Relaxed structures: Fd-3m La2Zr2O7(110) on Pnma MoO3(100)

1 cell of La2Zr2O7(110) on 6 of MoO3(100), with [1-10] along [001]; the film is strained by +2.6% and +2.3% in the plane and −1.5% along its normal. The learned potential PET-MAD placed the film on the substrate, for up to three pairs of terminations. DFT then relaxed up to 6 Å on each side of the interface, with the rest of the substrate held and the rest of the film rigid, and the same atoms of each slab alone.

The interface (20 La, 36 Mo, 178 O and 20 Zr atoms), relaxed in r2SCAN+rVV10:
254
Lattice="0 7.8029 0 -11.0606 0 0 0 0 56" pbc="T T F"
O -10.141 0.112 7.545
O -6.455 0.112 7.545
O -2.768 0.112 7.545
O -10.141 4.014 7.545
O -6.455 4.014 7.545
O -2.768 4.014 7.545
Mo -10.141 0.282 9.201
Mo -6.454 0.282 9.201
Mo -2.768 0.282 9.201
Mo -10.141 4.184 9.201
Mo -6.454 4.184 9.201
Mo -2.768 4.184 9.201
O -10.143 2.015 9.418
O -6.456 2.015 9.418
O -2.769 2.015 9.418
O -10.143 5.917 9.418
O -6.456 5.917 9.418
O -2.769 5.917 9.418
O -8.299 3.886 9.742
O -4.612 3.886 9.742
O -0.925 3.886 9.742
O -8.299 7.787 9.742
O -4.612 7.787 9.742
O -0.925 7.787 9.742
O -10.143 0.001 11.579
O -6.456 0.001 11.579
O -2.77 0.001 11.579
O -10.143 3.903 11.579
O -6.456 3.903 11.579
O -2.77 3.903 11.579
O -8.3 1.88 11.879
O -4.614 1.88 11.879
O -0.927 1.88 11.879
O -8.3 5.781 11.879
O -4.614 5.781 11.879
O -0.927 5.781 11.879
Mo -8.297 3.609 12.107
Mo -4.61 3.609 12.107
Mo -0.923 3.609 12.107
Mo -8.297 7.51 12.107
Mo -4.61 7.51 12.107
Mo -0.923 7.51 12.107
O -8.296 3.767 13.771
O -4.609 3.767 13.771
O -0.922 3.767 13.771
O -8.296 7.669 13.771
O -4.609 7.669 13.771
O -0.922 7.669 13.771
O -10.139 1.817 14.366
O -6.452 1.817 14.366
O -2.765 1.817 14.366
O -10.139 5.718 14.366
O -6.452 5.718 14.366
O -2.765 5.718 14.366
Mo -10.139 1.651 16.032
Mo -6.452 1.651 16.032
Mo -2.765 1.651 16.032
Mo -10.139 5.553 16.032
Mo -6.452 5.553 16.032
Mo -2.765 5.553 16.032
O -10.139 3.819 16.255
O -6.452 3.819 16.255
O -2.765 3.819 16.255
O -10.139 7.721 16.255
O -6.452 7.721 16.255
O -2.765 7.721 16.255
O -8.296 1.95 16.563
O -4.609 1.95 16.563
O -0.922 1.95 16.563
O -8.296 5.852 16.563
O -4.609 5.852 16.563
O -0.922 5.852 16.563
O -10.139 1.951 18.383
O -6.452 1.951 18.383
O -2.765 1.951 18.383
O -10.139 5.853 18.383
O -6.452 5.853 18.383
O -2.765 5.853 18.383
O -8.296 0.082 18.691
O -4.609 0.082 18.691
O -0.922 0.082 18.691
O -8.296 3.984 18.691
O -4.609 3.984 18.691
O -0.922 3.984 18.691
Mo -8.296 2.25 18.914
Mo -4.609 2.25 18.914
Mo -0.922 2.25 18.914
Mo -8.296 6.152 18.914
Mo -4.609 6.152 18.914
Mo -0.922 6.152 18.914
O -8.296 2.085 20.58
O -4.609 2.085 20.58
O -0.922 2.085 20.58
O -8.296 5.986 20.58
O -4.609 5.986 20.58
O -0.922 5.986 20.58
O -10.139 0.134 21.174
O -6.452 0.134 21.174
O -2.765 0.134 21.174
O -10.139 4.035 21.174
O -6.452 4.035 21.174
O -2.765 4.035 21.174
Mo -10.136 0.294 22.837
Mo -6.461 0.297 22.836
Mo -2.757 0.3 22.836
Mo -10.135 4.197 22.835
Mo -6.466 4.197 22.836
Mo -2.751 4.201 22.835
O -2.757 2.031 23.05
O -10.136 2.027 23.066
O -6.46 2.029 23.056
O -10.136 5.928 23.062
O -6.446 5.928 23.058
O -2.771 5.931 23.054
O -4.61 0.018 23.381
O -0.92 0 23.366
O -8.298 3.907 23.37
O -4.61 3.886 23.379
O -0.913 3.909 23.365
O -8.294 7.8 23.369
O -2.763 3.871 25.131
O -10.14 3.892 25.239
O -6.447 3.873 25.179
O -10.139 7.777 25.204
O -6.446 7.793 25.203
O -2.77 7.796 25.182
O -4.607 5.761 25.381
O -8.292 1.873 25.529
O -0.922 1.872 25.518
O -0.94 5.767 25.54
O -4.607 1.851 25.576
Mo -4.604 3.593 25.627
O -8.276 5.766 25.556
Mo -0.925 3.615 25.741
Mo -4.607 7.471 25.673
Mo -0.92 7.516 25.744
Mo -8.297 3.615 25.768
Mo -8.299 7.516 25.763
O -4.526 3.906 27.29
O -8.282 3.739 27.43
O -1.007 3.754 27.404
O -4.59 7.522 27.369
O -8.341 7.682 27.418
O -0.92 7.687 27.401
O -6.259 5.562 29.368
O -6.118 1.129 29.458
La -4.663 3.009 29.668
Zr -5.034 7.119 29.663
O -3.461 0.905 29.956
O -3.518 5.672 29.992
O -2.882 3.231 31.345
La -7.621 1.319 31.416
O -9.152 3.251 31.434
O -6.091 3.258 31.435
La -7.593 5.2 31.351
Zr -2.292 5.266 31.545
O -8.828 7.152 31.512
O -5.748 7.154 31.515
Zr -2.245 1.187 31.562
O -1.393 7.127 31.554
O -0.656 1.668 32.821
O -0.678 4.804 32.827
O -3.514 0.972 33.054
O -3.528 5.499 33.063
La -10.403 7.115 33.127
Zr -10.298 3.249 33.168
La -4.963 3.264 33.399
Zr -4.949 7.148 33.393
O -6.213 0.962 33.657
O -8.992 1.659 33.664
O -9.015 4.843 33.672
O -6.215 5.533 33.657
Zr -7.611 1.295 35.187
La -2.081 1.295 35.188
O -6.731 3.247 35.187
O -3.442 3.248 35.188
O -0.221 3.23 35.189
Zr -7.612 5.196 35.189
La -2.083 5.196 35.188
O -8.492 7.143 35.192
O -0.721 7.144 35.188
O -3.948 7.153 35.188
O -6.221 0.945 36.743
O -9.003 1.644 36.739
O -8.995 4.843 36.745
O -6.226 5.545 36.741
Zr -10.377 3.245 37.066
La -4.848 3.246 37.063
La -10.377 7.147 37.065
Zr -4.848 7.147 37.066
O -3.464 0.941 37.389
O -0.697 1.649 37.393
O -0.69 4.849 37.389
O -3.472 5.543 37.39
La -7.613 1.295 38.942
Zr -2.082 1.294 38.944
O -6.252 3.243 38.942
O -2.962 3.242 38.946
O -9.478 3.252 38.942
La -7.612 5.196 38.943
Zr -2.081 5.196 38.942
O -8.973 7.149 38.942
O -5.751 7.132 38.943
O -1.2 7.148 38.942
O -3.465 0.941 40.499
O -0.696 1.644 40.495
O -0.691 4.846 40.497
O -3.473 5.545 40.493
Zr -10.378 3.246 40.82
La -4.847 3.245 40.819
La -10.378 7.148 40.818
Zr -4.846 7.146 40.82
O -6.22 0.948 41.143
O -9.003 1.642 41.145
O -8.995 4.842 41.143
O -6.228 5.55 41.147
Zr -7.611 1.295 42.696
La -2.081 1.295 42.697
O -6.731 3.247 42.696
O -3.442 3.248 42.697
O -0.221 3.23 42.697
Zr -7.612 5.196 42.698
La -2.083 5.196 42.696
O -8.492 7.143 42.701
O -0.721 7.144 42.697
O -3.948 7.153 42.697
O -6.203 0.967 44.227
O -9.003 1.658 44.203
O -8.983 4.824 44.226
O -6.199 5.524 44.222
La -4.967 3.234 44.471
Zr -4.946 7.148 44.469
Zr -10.278 3.234 44.734
O -3.523 0.981 44.826
O -3.513 5.523 44.821
La -10.398 7.173 44.766
O -0.67 1.686 45.094
O -0.667 4.806 45.072
Zr -2.26 5.289 46.324
O -8.796 7.145 46.345
O -1.405 7.153 46.342
Zr -2.295 1.212 46.352
O -5.743 7.137 46.36
La -7.574 1.3 46.532
O -9.13 3.242 46.467
O -6.022 3.264 46.476
La -7.615 5.167 46.469
O -2.887 3.254 46.573
O -3.482 0.807 47.935
O -3.466 5.581 47.945
Zr -5.032 7.177 48.173
La -4.673 3.468 48.254
O -6.224 0.963 48.501
O -6.091 5.375 48.481

The strained slab of Fd-3m La2Zr2O7(110) alone (20 La, 70 O and 20 Zr atoms), relaxed in r2SCAN+rVV10:
110
Lattice="0 7.8029 0 -11.0606 0 0 0 0 33.6" pbc="T T F"
O -6.187 0.949 7.253
O -6.075 5.355 7.275
La -4.686 3.43 7.493
Zr -5.026 7.156 7.566
O -3.457 0.776 7.807
O -3.438 5.54 7.784
La -7.578 1.276 9.229
O -2.935 3.218 9.202
O -9.112 3.21 9.286
O -6.054 3.228 9.267
La -7.611 5.136 9.288
Zr -2.284 1.182 9.396
Zr -2.25 5.258 9.416
O -8.803 7.114 9.368
O -5.725 7.111 9.38
O -1.398 7.119 9.425
O -0.655 1.656 10.643
O -0.653 4.765 10.658
O -3.516 0.953 10.92
O -3.509 5.483 10.918
Zr -10.27 3.204 11.011
La -10.383 7.141 10.988
La -4.93 3.199 11.246
Zr -4.933 7.114 11.273
O -6.199 0.93 11.509
O -8.995 1.606 11.523
O -8.982 4.808 11.512
O -6.2 5.499 11.51
Zr -7.597 1.262 13.045
La -2.067 1.262 13.046
O -6.716 3.215 13.045
O -3.428 3.215 13.046
O -0.207 3.198 13.046
Zr -7.598 5.164 13.047
La -2.068 5.164 13.045
O -8.478 7.111 13.05
O -3.934 7.121 13.046
O -0.707 7.112 13.046
O -6.207 0.913 14.601
O -8.989 1.612 14.597
O -8.981 4.811 14.602
O -6.212 5.513 14.598
Zr -10.362 3.213 14.924
La -4.833 3.214 14.921
La -10.363 7.115 14.922
Zr -4.833 7.115 14.924
O -3.45 0.908 15.247
O -0.675 4.817 15.246
O -3.458 5.511 15.248
O -0.683 1.617 15.25
La -7.599 1.262 16.799
Zr -2.068 1.262 16.801
O -9.464 3.22 16.8
O -6.237 3.211 16.8
O -2.948 3.21 16.804
La -7.597 5.164 16.8
Zr -2.067 5.164 16.799
O -8.958 7.117 16.8
O -5.737 7.1 16.801
O -1.186 7.116 16.799
O -3.451 0.909 18.357
O -0.682 1.612 18.353
O -0.677 4.814 18.355
O -3.458 5.513 18.351
Zr -10.364 3.214 18.678
La -4.832 3.213 18.677
La -10.364 7.116 18.675
Zr -4.832 7.114 18.678
O -6.206 0.916 19.001
O -8.989 1.61 19.002
O -8.98 4.81 19.001
O -6.213 5.518 19.005
Zr -7.597 1.262 20.554
La -2.067 1.262 20.554
O -6.716 3.215 20.553
O -3.428 3.215 20.554
O -0.207 3.198 20.555
Zr -7.598 5.164 20.555
La -2.068 5.164 20.554
O -8.478 7.111 20.558
O -3.934 7.121 20.554
O -0.707 7.112 20.554
O -6.189 0.935 22.084
O -8.989 1.626 22.061
O -8.969 4.792 22.084
O -6.185 5.491 22.079
La -4.953 3.202 22.329
Zr -4.932 7.116 22.327
Zr -10.264 3.202 22.592
La -10.383 7.14 22.623
O -3.509 0.949 22.684
O -3.498 5.49 22.679
O -0.652 4.774 22.93
O -0.656 1.654 22.952
Zr -2.28 1.18 24.209
Zr -2.246 5.257 24.182
O -8.782 7.113 24.203
O -5.729 7.105 24.218
O -1.391 7.121 24.2
O -9.116 3.21 24.324
O -6.008 3.232 24.334
La -7.601 5.135 24.327
La -7.56 1.268 24.39
O -2.873 3.222 24.431
O -3.468 0.775 25.792
O -3.452 5.549 25.803
Zr -5.018 7.145 26.03
La -4.658 3.436 26.111
O -6.077 5.343 26.338
O -6.21 0.931 26.358
